Relaxed structures: Pm-3m ScPt(110) on Pm-3m RbHgF3(100)

4 cells of ScPt(110) on 3 of RbHgF3(100), with [001] along [011]; the film is strained by +3.5% and −2.4% in the plane and +0.2% along its normal. The learned potential PET-MAD placed the film on the substrate, for up to three pairs of terminations. DFT then relaxed up to 6 Å on each side of the interface, with the rest of the substrate held and the rest of the film rigid, and the same atoms of each slab alone.

The interface (45 F, 15 Hg, 20 Pt, 15 Rb and 20 Sc atoms), relaxed in r2SCAN+rVV10:
115
Lattice="4.5295 4.5295 0 -9.059 4.5295 0 0 0 44.8" pbc="T T F"
F -2.282 2.269 6.53
F 2.248 2.269 6.53
F -2.282 6.798 6.53
Rb -4.542 4.524 6.952
Rb -0.012 4.524 6.952
Rb 4.517 4.524 6.952
Hg -2.272 2.265 8.748
Hg 2.257 2.265 8.748
Hg -2.272 6.794 8.748
F -0.007 2.247 8.869
F -6.815 4.529 8.867
F -2.286 4.529 8.867
F 2.244 4.529 8.867
F -4.536 6.776 8.869
F -0.007 6.776 8.869
F -2.265 2.267 11.021
F 2.265 2.267 11.021
F -2.265 6.796 11.021
Rb -4.536 4.522 11.115
Rb -0.007 4.522 11.115
Rb 4.523 4.522 11.115
F -4.529 2.265 13.282
Hg -2.265 2.265 13.282
F 0 2.265 13.282
Hg 2.265 2.265 13.282
F -6.794 4.529 13.282
F -2.265 4.53 13.282
F 2.265 4.529 13.282
F -4.529 6.794 13.282
Hg -2.265 6.794 13.282
Rb 0 0 15.546
F -2.265 2.265 15.546
F 2.265 2.265 15.546
Rb -4.529 4.529 15.546
Rb 0 4.529 15.546
F -2.265 6.794 15.546
F -4.529 2.265 17.811
Hg -2.265 2.265 17.811
F 0 2.265 17.811
Hg 2.265 2.265 17.811
F -6.794 4.529 17.811
F -2.265 4.53 17.811
F 2.265 4.529 17.811
F -4.529 6.794 17.811
Hg -2.265 6.794 17.811
Rb 0 0 20.076
F -2.265 2.265 20.076
F 2.265 2.265 20.076
Rb -4.529 4.529 20.076
Rb 0 4.529 20.076
F -2.265 6.794 20.076
F -4.529 2.265 22.341
Hg -2.265 2.265 22.341
F 0 2.265 22.341
Hg 2.265 2.265 22.341
F -6.794 4.529 22.341
F -2.265 4.53 22.341
F 2.265 4.529 22.341
F -4.529 6.794 22.341
Hg -2.265 6.794 22.341
Rb -4.657 4.405 24.238
Rb -0.119 4.699 24.306
Rb -4.37 8.932 24.311
F -2.379 2.89 24.569
F -2.586 6.462 24.644
F -6.168 6.693 24.571
F 0.216 2.298 25.54
F 2.291 4.751 25.571
F -6.544 4.386 26.406
F -4.66 2.522 26.454
Hg -1.751 2.199 26.666
Hg 2.172 2.77 26.669
Hg -3.064 5.939 26.818
F -0.16 4.74 27.742
F -4.321 8.87 27.706
Sc -4.207 2.119 28.221
Sc -6.936 4.822 28.176
Sc -1.574 4.09 28.99
Sc -4.974 7.483 28.98
Pt -1.643 1.5 29.295
Pt 1.502 2.846 29.302
Pt -4.358 4.709 29.252
Pt -2.269 6.79 29.378
Sc -0.073 2.169 31.333
Sc -5.629 3.463 31.319
Sc 2.128 4.488 31.316
Pt -2.903 2.84 31.395
Pt -0.637 5.089 31.422
Pt -6.237 6.171 31.42
Pt -4.01 8.449 31.414
Sc -3.405 5.69 31.476
Pt -1.187 1.145 33.665
Pt 1.078 3.41 33.665
Sc -1.753 3.976 33.665
Pt -4.584 4.542 33.665
Sc -7.415 5.108 33.665
Sc 0.512 6.241 33.665
Pt -2.319 6.807 33.665
Sc -5.15 7.373 33.665
Sc -0.052 2.273 35.963
Pt -2.881 2.839 36.011
Sc -5.714 3.405 35.963
Sc 2.213 4.538 35.963
Pt -0.617 5.104 36.011
Sc -3.449 5.67 35.963
Pt -6.279 6.236 36.011
Pt -4.014 8.501 36.011
Pt -1.186 1.141 38.074
Pt 1.079 3.406 38.074
Pt -4.583 4.538 38.074
Pt -2.318 6.803 38.074
Sc -1.75 3.976 38.269
Sc -7.412 5.108 38.269
Sc 0.515 6.24 38.269
Sc -5.147 7.373 38.269

The strained slab of Pm-3m ScPt(110) alone (20 Pt and 20 Sc atoms), relaxed in r2SCAN+rVV10:
40
Lattice="4.5295 4.5295 0 -9.059 4.5295 0 0 0 22.4" pbc="T T F"
Sc -1.712 3.977 6.594
Sc -7.374 5.11 6.595
Sc 0.552 6.244 6.595
Sc -5.111 7.376 6.594
Pt -1.145 1.146 6.793
Pt 1.121 3.409 6.793
Pt -4.542 4.542 6.793
Pt -2.277 6.807 6.792
Sc -0.019 2.284 8.915
Pt -2.84 2.841 8.854
Sc -5.681 3.417 8.915
Sc 2.245 4.55 8.915
Pt -0.574 5.102 8.852
Sc -3.416 5.682 8.914
Pt -6.234 6.236 8.854
Pt -3.973 8.502 8.852
Pt -1.197 1.198 11.2
Pt 1.068 3.462 11.2
Sc -1.763 4.029 11.2
Pt -4.594 4.595 11.2
Sc -7.425 5.161 11.2
Sc 0.502 6.293 11.2
Pt -2.329 6.859 11.2
Sc -5.16 7.426 11.2
Sc -0.062 2.326 13.498
Pt -2.891 2.892 13.546
Sc -5.724 3.458 13.498
Sc 2.203 4.59 13.498
Pt -0.627 5.157 13.546
Sc -3.459 5.723 13.498
Pt -6.289 6.289 13.546
Pt -4.024 8.554 13.546
Pt -1.196 1.194 15.609
Pt 1.069 3.458 15.609
Pt -4.593 4.591 15.609
Pt -2.328 6.856 15.609
Sc -1.76 4.028 15.804
Sc -7.422 5.161 15.804
Sc 0.505 6.293 15.804
Sc -5.157 7.426 15.804
